Relaxed structures: Pm-3m SrZrO3(100) on Pmna PdP2O6(010)

3 cells of SrZrO3(100) on 1 of PdP2O6(010), with [010] along [001]; the film is strained by +1.0% and +0.2% in the plane and +0.0% along its normal. The learned potential PET-MAD placed the film on the substrate, for up to three pairs of terminations. DFT then relaxed up to 6 Å on each side of the interface, with the rest of the substrate held and the rest of the film rigid, and the same atoms of each slab alone.

The interface (105 O, 20 P, 10 Pd, 15 Sr and 15 Zr atoms), relaxed in r2SCAN+rVV10:
165
Lattice="4.148 0 0 0 12.543 0 0 0 60.48" pbc="T T F"
O 3.577 1.114 7.809
O 1.051 3.144 7.944
O 2.644 5.205 7.882
P 0.037 2.129 8.658
P 2.053 4.141 8.689
O 3.125 3.135 9.324
O 0.863 1.599 9.866
O 1.225 4.637 9.911
Pd 0.08 0.106 10.818
Pd 2.007 6.159 10.812
O 2.776 7.687 11.948
O 3.44 11.132 11.956
O 3.34 1.437 12.053
O 2.895 4.84 12.069
O 1.038 3.137 12.384
O 1.035 9.409 12.352
P 2.069 8.413 13.047
P 4.144 2.166 13.089
P 2.08 4.105 13.092
P 0.002 10.401 13.05
O 3.108 9.408 13.742
O 3.111 3.134 13.823
O 0.767 1.421 14.127
O 1.307 4.851 14.127
O 1.307 7.692 14.127
O 0.767 11.122 14.127
Pd 0 0 15.304
Pd 2.074 6.271 15.304
O 3.381 1.421 16.481
O 2.841 4.851 16.481
O 2.841 7.692 16.481
O 3.381 11.122 16.481
O 1.037 3.136 16.829
O 1.037 9.407 16.829
P 0 2.156 17.532
P 2.074 4.116 17.532
P 2.074 8.427 17.532
P 0 10.387 17.532
O 3.111 3.136 18.235
O 3.111 9.407 18.235
O 0.767 1.421 18.583
O 1.307 4.851 18.583
O 1.307 7.692 18.583
O 0.767 11.122 18.583
Pd 0 0 19.76
Pd 2.074 6.271 19.76
O 3.381 1.421 20.937
O 2.841 4.851 20.937
O 2.841 7.692 20.937
O 3.381 11.122 20.937
O 1.037 3.136 21.285
O 1.037 9.407 21.285
P 0 2.156 21.988
P 2.074 4.116 21.988
P 2.074 8.427 21.988
P 0 10.387 21.988
O 3.111 3.136 22.691
O 3.111 9.407 22.691
O 0.767 1.421 23.039
O 1.307 4.851 23.039
O 1.307 7.692 23.039
O 0.767 11.122 23.039
Pd 0 0 24.216
Pd 2.074 6.271 24.216
O 3.396 1.403 25.43
O 2.824 4.87 25.434
O 2.848 7.69 25.381
O 3.369 11.127 25.381
O 1.033 9.408 25.694
O 1.037 3.135 25.765
P 2.066 8.432 26.423
P 0 10.384 26.424
P 0.006 2.152 26.481
P 2.067 4.119 26.483
O 3.106 9.407 27.134
O 3.11 3.135 27.18
O 1.272 7.705 27.464
O 0.79 11.108 27.47
O 0.745 1.45 27.577
O 1.327 4.818 27.58
Pd 2.079 6.31 28.716
Pd 4.119 12.508 28.711
O 2.832 7.723 29.89
O 3.343 11.106 29.885
O 1.012 9.414 30.238
P 2.045 8.43 30.964
P 4.126 10.398 30.962
O 3.084 9.416 31.674
O 1.331 7.626 31.98
O 0.691 11.203 31.979
O 0.999 1.052 34.223
Zr 1.006 3.136 34.229
O 3.08 3.127 34.176
O 1.011 5.214 34.15
Zr 1.021 7.314 34.179
Zr 0.992 11.487 34.182
O 3.112 7.325 34.38
O 3.047 11.483 34.373
O 1.006 9.401 34.515
Sr 3.071 0.954 36.074
Sr 3.091 5.295 36.066
Sr 3.081 9.407 36.107
O 1.005 3.188 36.177
O 1.046 7.071 36.206
O 0.962 11.684 36.209
Zr 1.012 7.299 38.249
O 1.005 9.399 38.175
Zr 1.005 3.133 38.275
O 3.079 3.123 38.257
O 3.087 7.337 38.287
Zr 0.999 11.498 38.251
O 3.071 11.471 38.297
O 1.005 1.051 38.351
O 1.004 5.211 38.398
Sr 3.079 1.04 40.319
O 1.005 3.13 40.319
Sr 3.079 5.221 40.319
O 1.005 7.311 40.319
Sr 3.079 9.402 40.319
O 1.005 11.492 40.319
O 1.005 1.04 42.388
Zr 1.005 3.13 42.388
O 3.079 3.13 42.388
O 1.005 5.221 42.388
Zr 1.005 7.311 42.388
O 3.079 7.311 42.388
O 1.005 9.402 42.388
Zr 1.005 11.492 42.388
O 3.079 11.492 42.388
Sr 3.079 1.04 44.457
O 1.005 3.13 44.457
Sr 3.079 5.221 44.457
O 1.005 7.311 44.457
Sr 3.079 9.402 44.457
O 1.005 11.492 44.457
O 1.005 1.04 46.526
Zr 1.005 3.13 46.526
O 3.079 3.13 46.526
O 1.005 5.221 46.526
Zr 1.005 7.311 46.526
O 3.079 7.311 46.526
O 1.005 9.402 46.526
Zr 1.005 11.492 46.526
O 3.079 11.492 46.526
Sr 3.104 1.218 48.529
Sr 3.104 5.399 48.529
Sr 3.104 9.58 48.529
O 0.987 2.98 48.579
O 0.987 7.161 48.579
O 0.987 11.342 48.579
O 0.98 1.004 50.61
O 3.067 3.047 50.63
O 0.98 5.185 50.61
O 3.067 7.228 50.63
O 0.98 9.366 50.61
O 3.067 11.409 50.63
Zr 0.998 3.169 50.68
Zr 0.998 7.35 50.68
Zr 0.998 11.531 50.68
Sr 3.077 1.293 52.431
Sr 3.077 5.474 52.431
Sr 3.077 9.655 52.431
O 0.993 2.833 52.697
O 0.993 7.014 52.697
O 0.993 11.195 52.697

The strained slab of Pm-3m SrZrO3(100) alone (45 O, 15 Sr and 15 Zr atoms), relaxed in r2SCAN+rVV10:
75
Lattice="4.148 0 0 0 12.543 0 0 0 32" pbc="T T F"
O 1.003 5.215 6.617
Zr 1.004 7.254 6.915
Zr 1.004 11.491 6.941
O 3.076 11.491 6.867
O 3.077 3.091 7.028
Zr 1.004 3.183 6.955
O 3.076 7.33 7.003
O 1.002 9.374 7.011
O 1.002 1.052 7.127
Sr 3.08 9.386 8.695
Sr 3.08 1.036 8.772
Sr 3.078 5.24 8.809
O 1.002 3.491 8.883
O 1.002 7.028 8.862
O 1 11.412 8.875
O 1.001 1.054 10.82
O 3.077 3.101 10.919
O 3.077 7.321 10.883
O 1.001 9.392 10.925
Zr 1.003 3.15 10.953
Zr 1.003 7.299 10.952
Zr 1.003 11.491 10.951
O 3.076 11.531 11
O 1.002 5.226 11.149
Sr 3.077 1.042 12.994
O 1.003 3.132 12.994
Sr 3.077 5.223 12.994
O 1.003 7.313 12.994
Sr 3.077 9.404 12.994
O 1.003 11.494 12.994
O 1.003 1.042 15.064
Zr 1.003 3.132 15.064
O 3.077 3.132 15.064
O 1.003 5.223 15.064
Zr 1.003 7.313 15.064
O 3.077 7.313 15.064
O 1.003 9.404 15.064
Zr 1.003 11.494 15.064
O 3.077 11.494 15.064
Sr 3.077 1.042 17.133
O 1.003 3.132 17.133
Sr 3.077 5.223 17.133
O 1.003 7.313 17.133
Sr 3.077 9.404 17.133
O 1.003 11.494 17.133
O 1.003 1.042 19.202
Zr 1.003 3.132 19.202
O 3.077 3.132 19.202
O 1.003 5.223 19.202
Zr 1.003 7.313 19.202
O 3.077 7.313 19.202
O 1.003 9.404 19.202
Zr 1.003 11.494 19.202
O 3.077 11.494 19.202
Sr 3.102 1.22 21.205
Sr 3.102 5.401 21.205
Sr 3.102 9.582 21.205
O 0.985 2.982 21.255
O 0.985 7.163 21.255
O 0.985 11.344 21.255
O 0.978 1.006 23.285
O 3.065 3.049 23.306
O 0.978 5.187 23.285
O 3.065 7.23 23.306
O 0.978 9.368 23.285
O 3.065 11.411 23.306
Zr 0.996 3.172 23.356
Zr 0.996 7.353 23.356
Zr 0.996 11.534 23.356
Sr 3.075 1.295 25.107
Sr 3.075 5.476 25.107
Sr 3.075 9.657 25.107
O 0.991 2.836 25.373
O 0.991 7.016 25.373
O 0.991 11.197 25.373

The interface (105 O, 20 P, 10 Pd, 15 Sr and 15 Zr atoms), relaxed in r2SCAN+rVV10:
165
Lattice="4.148 0 0 0 12.543 0 0 0 60.48" pbc="T T F"
O 3.577 1.114 7.755
O 2.644 5.205 7.829
O 1.051 3.144 7.891
P 0.037 2.129 8.605
P 2.053 4.141 8.636
O 3.125 3.135 9.271
O 0.863 1.599 9.813
O 1.225 4.637 9.858
Pd 0.08 0.106 10.765
Pd 2.007 6.159 10.759
O 2.776 7.687 11.895
O 3.44 11.132 11.903
O 3.34 1.437 12
O 2.895 4.84 12.016
O 1.038 3.137 12.331
O 1.035 9.409 12.299
P 4.144 2.166 13.036
P 2.08 4.105 13.039
P 2.069 8.413 12.994
P 0.002 10.401 12.997
O 3.108 9.408 13.689
O 3.111 3.134 13.77
O 0.767 1.421 14.074
O 1.307 4.851 14.074
O 1.307 7.692 14.074
O 0.767 11.122 14.074
Pd 0 0 15.251
Pd 2.074 6.271 15.251
O 3.381 1.421 16.428
O 2.841 4.851 16.428
O 2.841 7.692 16.428
O 3.381 11.122 16.428
O 1.037 3.136 16.776
O 1.037 9.407 16.776
P 0 2.156 17.479
P 2.074 4.116 17.479
P 2.074 8.427 17.479
P 0 10.387 17.479
O 3.111 3.136 18.182
O 3.111 9.407 18.182
O 0.767 1.421 18.53
O 1.307 4.851 18.53
O 1.307 7.692 18.53
O 0.767 11.122 18.53
Pd 0 0 19.707
Pd 2.074 6.271 19.707
O 3.381 1.421 20.884
O 2.841 4.851 20.884
O 2.841 7.692 20.884
O 3.381 11.122 20.884
O 1.037 3.136 21.232
O 1.037 9.407 21.232
P 0 2.156 21.935
P 2.074 4.116 21.935
P 2.074 8.427 21.935
P 0 10.387 21.935
O 3.111 3.136 22.638
O 3.111 9.407 22.638
O 0.767 1.421 22.986
O 1.307 4.851 22.986
O 1.307 7.692 22.986
O 0.767 11.122 22.986
Pd 0 0 24.163
Pd 2.074 6.271 24.163
O 2.861 7.689 25.319
O 3.381 11.125 25.335
O 3.388 1.392 25.384
O 2.811 4.86 25.383
O 1.042 9.402 25.64
O 1.027 3.119 25.723
P 4.143 2.136 26.441
P 2.056 4.107 26.432
P 2.079 8.427 26.364
P 0.011 10.378 26.376
O 3.101 3.126 27.133
O 3.116 9.4 27.08
O 1.285 7.688 27.399
O 0.807 11.093 27.422
O 0.726 1.434 27.539
O 1.319 4.811 27.53
Pd 2.13 6.306 28.623
Pd 0.029 12.473 28.707
O 2.942 7.721 29.729
O 3.466 11.073 29.912
O 1.1 9.34 30.211
P 2.149 8.322 30.877
P 0.081 10.307 30.973
O 3.164 9.306 31.612
O 1.501 7.425 31.848
O 0.743 11.04 32.069
O 3.384 0.894 34.304
O 3.505 4.428 34.32
Sr 1.43 6.945 34.295
O 3.506 8.273 34.324
Sr 1.492 11.379 34.383
Sr 1.482 2.744 34.509
O 3.537 10.997 35.854
Zr 3.519 8.946 36.211
O 1.422 0.486 36.347
Zr 3.511 0.589 36.317
Zr 3.52 4.758 36.295
O 1.444 8.897 36.336
O 1.442 4.652 36.381
O 3.509 2.62 36.617
O 3.523 6.794 36.584
Sr 1.445 6.909 38.318
O 3.478 0.213 38.377
Sr 1.441 2.825 38.394
O 3.503 4.646 38.409
O 3.507 9.044 38.355
Sr 1.426 11.014 38.487
O 1.428 0.535 40.433
Zr 3.502 0.535 40.433
O 3.502 2.625 40.433
O 1.428 4.716 40.433
Zr 3.502 4.716 40.433
O 3.502 6.806 40.433
O 1.428 8.897 40.433
Zr 3.502 8.897 40.433
O 3.502 10.987 40.433
O 3.502 0.535 42.502
Sr 1.428 2.625 42.502
O 3.502 4.716 42.502
Sr 1.428 6.806 42.502
O 3.502 8.897 42.502
Sr 1.428 10.987 42.502
O 1.428 0.535 44.571
Zr 3.502 0.535 44.571
O 3.502 2.625 44.571
O 1.428 4.716 44.571
Zr 3.502 4.716 44.571
O 3.502 6.806 44.571
O 1.428 8.897 44.571
Zr 3.502 8.897 44.571
O 3.502 10.987 44.571
O 3.502 0.535 46.641
Sr 1.428 2.625 46.641
O 3.502 4.716 46.641
Sr 1.428 6.806 46.641
O 3.502 8.897 46.641
Sr 1.428 10.987 46.641
O 1.431 0.535 48.69
Zr 3.502 0.534 48.679
O 3.513 2.624 48.678
O 1.431 4.716 48.69
Zr 3.502 4.715 48.679
O 3.513 6.805 48.678
O 1.431 8.897 48.69
Zr 3.502 8.896 48.679
O 3.513 10.986 48.678
O 3.508 0.533 50.768
O 3.508 4.714 50.768
O 3.508 8.895 50.768
Sr 1.42 2.619 50.895
Sr 1.42 6.8 50.895
Sr 1.42 10.981 50.895
O 1.43 0.529 52.724
Zr 3.5 0.53 52.714
O 3.506 2.622 52.677
O 1.43 4.71 52.724
Zr 3.5 4.711 52.714
O 3.506 6.803 52.677
O 1.43 8.891 52.724
Zr 3.5 8.892 52.714
O 3.506 10.984 52.677

The strained slab of Pm-3m SrZrO3(100) alone (45 O, 15 Sr and 15 Zr atoms), relaxed in r2SCAN+rVV10:
75
Lattice="4.148 0 0 0 12.543 0 0 0 32" pbc="T T F"
O 3.294 0.554 6.785
O 3.488 4.37 6.816
O 3.505 8.287 6.764
Sr 1.561 2.677 7.045
Sr 1.442 6.85 7.027
Sr 1.464 11.22 7.05
O 3.503 10.877 8.496
Zr 3.509 8.829 8.725
Zr 3.486 0.496 8.832
Zr 3.523 4.657 8.817
O 1.433 8.757 8.789
O 1.388 0.356 8.87
O 1.436 4.579 8.869
O 3.455 2.513 9.019
O 3.503 6.689 9.03
O 3.445 0.163 10.89
Sr 1.445 2.735 10.948
O 3.497 4.51 10.918
Sr 1.436 6.841 10.892
O 3.498 8.882 10.862
Sr 1.411 10.963 11.024
O 1.417 0.446 12.947
Zr 3.491 0.446 12.947
O 3.491 2.537 12.947
O 1.417 4.627 12.947
Zr 3.491 4.627 12.947
O 3.491 6.717 12.947
O 1.417 8.808 12.947
Zr 3.491 8.808 12.947
O 3.491 10.899 12.947
O 3.491 0.446 15.016
Sr 1.417 2.537 15.016
O 3.491 4.627 15.016
Sr 1.417 6.717 15.016
O 3.491 8.808 15.016
Sr 1.417 10.899 15.016
O 1.417 0.446 17.085
Zr 3.491 0.446 17.085
O 3.491 2.537 17.085
O 1.417 4.627 17.085
Zr 3.491 4.627 17.085
O 3.491 6.717 17.085
O 1.417 8.808 17.085
Zr 3.491 8.808 17.085
O 3.491 10.899 17.085
O 3.491 0.446 19.154
Sr 1.417 2.537 19.154
O 3.491 4.627 19.154
Sr 1.417 6.717 19.154
O 3.491 8.808 19.154
Sr 1.417 10.899 19.154
O 1.421 0.446 21.204
Zr 3.492 0.445 21.193
O 3.502 2.536 21.192
O 1.421 4.627 21.204
Zr 3.492 4.626 21.193
O 3.502 6.717 21.192
O 1.421 8.808 21.204
Zr 3.492 8.807 21.193
O 3.502 10.898 21.192
O 3.497 0.444 23.282
O 3.497 4.625 23.282
O 3.497 8.806 23.282
Sr 1.409 2.53 23.409
Sr 1.409 6.711 23.409
Sr 1.409 10.892 23.409
O 1.419 0.44 25.238
Zr 3.489 0.441 25.228
O 3.496 2.533 25.191
O 1.419 4.621 25.238
Zr 3.489 4.622 25.228
O 3.496 6.714 25.191
O 1.419 8.802 25.238
Zr 3.489 8.803 25.228
O 3.496 10.895 25.191
